Relaxed structures: Fm-3m Ag(111) on F-43m CdS(111)A

9 cells of Ag(111) on 4 of CdS(111)A, with [01-1] along [10-1]; the film is strained by −4.3% and −4.3% in the plane and +3.5% along its normal. The learned potential PET-MAD placed the film on the substrate, for up to three pairs of terminations. DFT then relaxed up to 6 Å on each side of the interface, with the rest of the substrate held and the rest of the film rigid, and the same atoms of each slab alone.

The interface (Ag45Cd28S28), relaxed in r2SCAN+rVV10:
101
Lattice="8.2902 0 0 -4.1451 7.1795 0 0 0 48" pbc="T T F"
Cd 2.062 1.178 6.99
S 2.07 5.979 7.804
S 0.082 2.337 7.976
S 4.051 2.335 7.954
S -2.075 6.069 7.986
Cd 6.209 3.572 8.605
Cd 2.07 3.779 8.912
Cd 0.166 7.073 8.916
Cd 3.973 7.073 8.923
S 6.217 3.589 11.216
S 2.072 3.595 11.42
S 0.005 7.176 11.424
S 4.142 7.177 11.428
Cd 2.072 1.197 12.203
Cd 6.218 1.197 12.203
Cd 0 4.786 12.203
Cd 4.145 4.786 12.203
S 2.072 1.197 14.741
S 6.218 1.197 14.741
S 0 4.786 14.741
S 4.145 4.786 14.741
Cd 0 2.393 15.588
Cd 4.145 2.393 15.588
Cd -2.073 5.983 15.588
Cd 2.072 5.983 15.588
S 0 2.393 18.126
S 4.145 2.393 18.126
S -2.073 5.983 18.126
S 2.072 5.983 18.126
Cd 0 0 18.972
Cd 4.145 0 18.972
Cd -2.073 3.59 18.972
Cd 2.072 3.59 18.972
S 0 0 21.51
S 4.145 0 21.51
S -2.073 3.59 21.51
S 2.072 3.59 21.51
Cd 2.072 1.197 22.357
Cd 6.218 1.197 22.357
Cd 0 4.786 22.357
Cd 4.145 4.786 22.357
S 2.051 1.187 24.867
S 6.226 1.183 24.866
S -0.01 4.784 24.916
S 4.135 4.797 24.868
Cd 4.142 2.386 25.605
Cd -0.006 2.373 25.756
Cd -2.095 5.987 25.752
Cd 2.08 5.985 25.759
S 4.132 2.389 28.136
S -0.023 2.224 28.28
S -2.266 6.082 28.277
S 2.194 6.067 28.282
Cd -2.024 3.642 28.869
Cd 1.99 3.622 28.878
Cd -0.034 7.096 28.869
Ag 8.25 0.004 29.924
Ag 4.101 2.396 31.131
Ag 2.661 0.008 31.346
Ag 5.548 0.001 31.345
Ag 1.314 2.349 31.345
Ag 6.899 2.341 31.344
Ag -0.042 4.789 31.256
Ag 2.749 4.834 31.349
Ag 5.449 4.838 31.347
Ag 1.316 0.797 33.721
Ag 4.094 0.816 33.713
Ag 6.869 0.8 33.727
Ag 2.72 3.195 33.705
Ag 5.468 3.196 33.714
Ag 4.095 5.611 33.721
Ag -0.05 3.2 33.758
Ag -1.429 5.591 33.762
Ag 1.331 5.592 33.759
Ag -0.026 1.59 36.167
Ag 2.738 1.59 36.167
Ag 5.501 1.59 36.167
Ag -1.407 3.983 36.167
Ag 1.356 3.983 36.167
Ag 4.119 3.983 36.167
Ag -2.789 6.376 36.167
Ag -0.026 6.376 36.167
Ag 2.738 6.376 36.167
Ag 1.361 2.387 38.594
Ag 4.124 2.387 38.594
Ag 6.887 2.387 38.594
Ag -0.021 4.78 38.594
Ag 2.742 4.78 38.594
Ag 5.506 4.78 38.594
Ag -1.403 7.173 38.594
Ag 1.361 7.173 38.594
Ag 4.124 7.173 38.594
Ag 1.36 0.792 41.053
Ag 4.123 0.792 41.053
Ag 6.887 0.792 41.053
Ag -0.022 3.185 41.053
Ag 2.742 3.185 41.053
Ag 5.505 3.185 41.053
Ag -1.403 5.579 41.053
Ag 1.36 5.579 41.053
Ag 4.123 5.579 41.053

The strained slab of Fm-3m Ag(111) alone (Ag45), relaxed in r2SCAN+rVV10:
45
Lattice="8.2902 0 0 -4.1451 7.1795 0 0 0 23.04" pbc="T T F"
Ag 2.708 0.013 6.634
Ag 5.471 0.013 6.634
Ag 8.235 0.013 6.634
Ag 1.326 2.406 6.634
Ag 4.09 2.406 6.634
Ag 6.853 2.406 6.634
Ag -0.055 4.799 6.634
Ag 2.708 4.799 6.634
Ag 5.471 4.799 6.634
Ag 1.326 0.811 9.092
Ag 4.089 0.811 9.092
Ag 6.853 0.811 9.092
Ag -0.056 3.204 9.092
Ag 2.708 3.204 9.092
Ag 5.471 3.204 9.092
Ag -1.437 5.598 9.092
Ag 1.326 5.598 9.092
Ag 4.089 5.598 9.092
Ag -0.057 1.611 11.52
Ag 2.707 1.611 11.52
Ag 5.47 1.611 11.52
Ag -1.439 4.004 11.52
Ag 1.325 4.004 11.52
Ag 4.088 4.004 11.52
Ag -2.82 6.397 11.52
Ag -0.057 6.397 11.52
Ag 2.707 6.397 11.52
Ag 2.711 0.015 13.948
Ag 5.474 0.015 13.948
Ag 8.238 0.015 13.948
Ag 1.329 2.408 13.948
Ag 4.093 2.408 13.948
Ag 6.856 2.408 13.948
Ag -0.052 4.801 13.948
Ag 2.711 4.801 13.948
Ag 5.475 4.801 13.948
Ag 1.329 0.813 16.406
Ag 4.092 0.813 16.406
Ag 6.855 0.813 16.406
Ag -0.053 3.206 16.406
Ag 2.71 3.206 16.406
Ag 5.474 3.206 16.406
Ag -1.435 5.599 16.406
Ag 1.329 5.599 16.406
Ag 4.092 5.599 16.406

The interface (Ag45Cd28S28), relaxed in r2SCAN+rVV10:
101
Lattice="8.2902 0 0 -4.1451 7.1795 0 0 0 48" pbc="T T F"
S 4.142 2.344 7.056
S -2.031 6.013 7.059
S 2.023 6.007 7.056
Cd 4.143 0.003 8.009
Cd 5.827 3.816 8.045
Cd 4.139 6.735 8.047
Cd 2.458 3.814 8.051
S -0.002 0.014 10.538
S -2.066 3.585 10.538
S 2.059 3.585 10.541
S 4.142 0 10.574
Cd 2.086 1.189 11.38
Cd 6.199 1.188 11.379
Cd -0.005 4.804 11.38
Cd 4.142 4.788 11.399
S 2.072 1.197 13.922
S 6.218 1.197 13.922
S 0 4.786 13.922
S 4.145 4.786 13.922
Cd 0 2.393 14.768
Cd 4.145 2.393 14.768
Cd -2.073 5.983 14.768
Cd 2.072 5.983 14.768
S 0 2.393 17.306
S 4.145 2.393 17.306
S -2.073 5.983 17.306
S 2.072 5.983 17.306
Cd 0 0 18.152
Cd 4.145 0 18.152
Cd -2.073 3.59 18.152
Cd 2.072 3.59 18.152
S 0 0 20.691
S 4.145 0 20.691
S -2.073 3.59 20.691
S 2.072 3.59 20.691
Cd 2.072 1.197 21.537
Cd 6.218 1.197 21.537
Cd 0 4.786 21.537
Cd 4.145 4.786 21.537
S 2.072 1.197 24.075
S 6.218 1.197 24.075
S 0 4.786 24.075
S 4.145 4.786 24.075
Cd -0.011 2.396 24.877
Cd 4.161 2.396 24.893
Cd -2.069 5.969 24.922
Cd 2.073 5.987 24.938
S 4.238 2.422 27.405
S -0.182 2.458 27.381
S -2.081 5.926 27.44
S 2.053 5.983 27.526
Cd 2.034 3.525 28.111
Cd 0.001 0.042 28.308
Cd 4.107 0.024 28.412
Cd 6.162 3.638 28.605
S 1.999 1.321 29.589
Ag 6.137 0.537 30.927
Ag 0.607 5.321 31.032
Ag -0.783 2.933 31.104
Ag 4.753 2.936 31.099
Ag -2.164 5.314 31.072
Ag 3.363 5.328 31.097
Ag 0.523 0.494 31.374
Ag 3.465 0.484 31.372
Ag 1.985 3.013 31.366
Ag 6.097 2.127 33.559
Ag -0.805 4.541 33.568
Ag 1.957 4.54 33.648
Ag 4.715 4.537 33.564
Ag 3.331 6.924 33.65
Ag 3.354 2.148 33.684
Ag 0.551 2.155 33.7
Ag -2.186 6.909 33.679
Ag 0.588 6.919 33.667
Ag 1.924 1.359 36.066
Ag 4.688 1.359 36.066
Ag 7.451 1.359 36.066
Ag 0.543 3.752 36.066
Ag 3.306 3.752 36.066
Ag 6.069 3.752 36.066
Ag -0.839 6.145 36.066
Ag 1.924 6.145 36.066
Ag 4.688 6.145 36.066
Ag 0.544 0.556 38.494
Ag 3.308 0.556 38.494
Ag 6.071 0.556 38.494
Ag -0.837 2.95 38.494
Ag 1.926 2.95 38.494
Ag 4.689 2.95 38.494
Ag -2.219 5.343 38.494
Ag 0.544 5.343 38.494
Ag 3.308 5.343 38.494
Ag 0.544 2.153 40.952
Ag 3.308 2.153 40.952
Ag 6.071 2.153 40.952
Ag -0.837 4.546 40.952
Ag 1.926 4.546 40.952
Ag 4.69 4.546 40.952
Ag -2.219 6.939 40.952
Ag 0.545 6.939 40.952
Ag 3.308 6.939 40.952
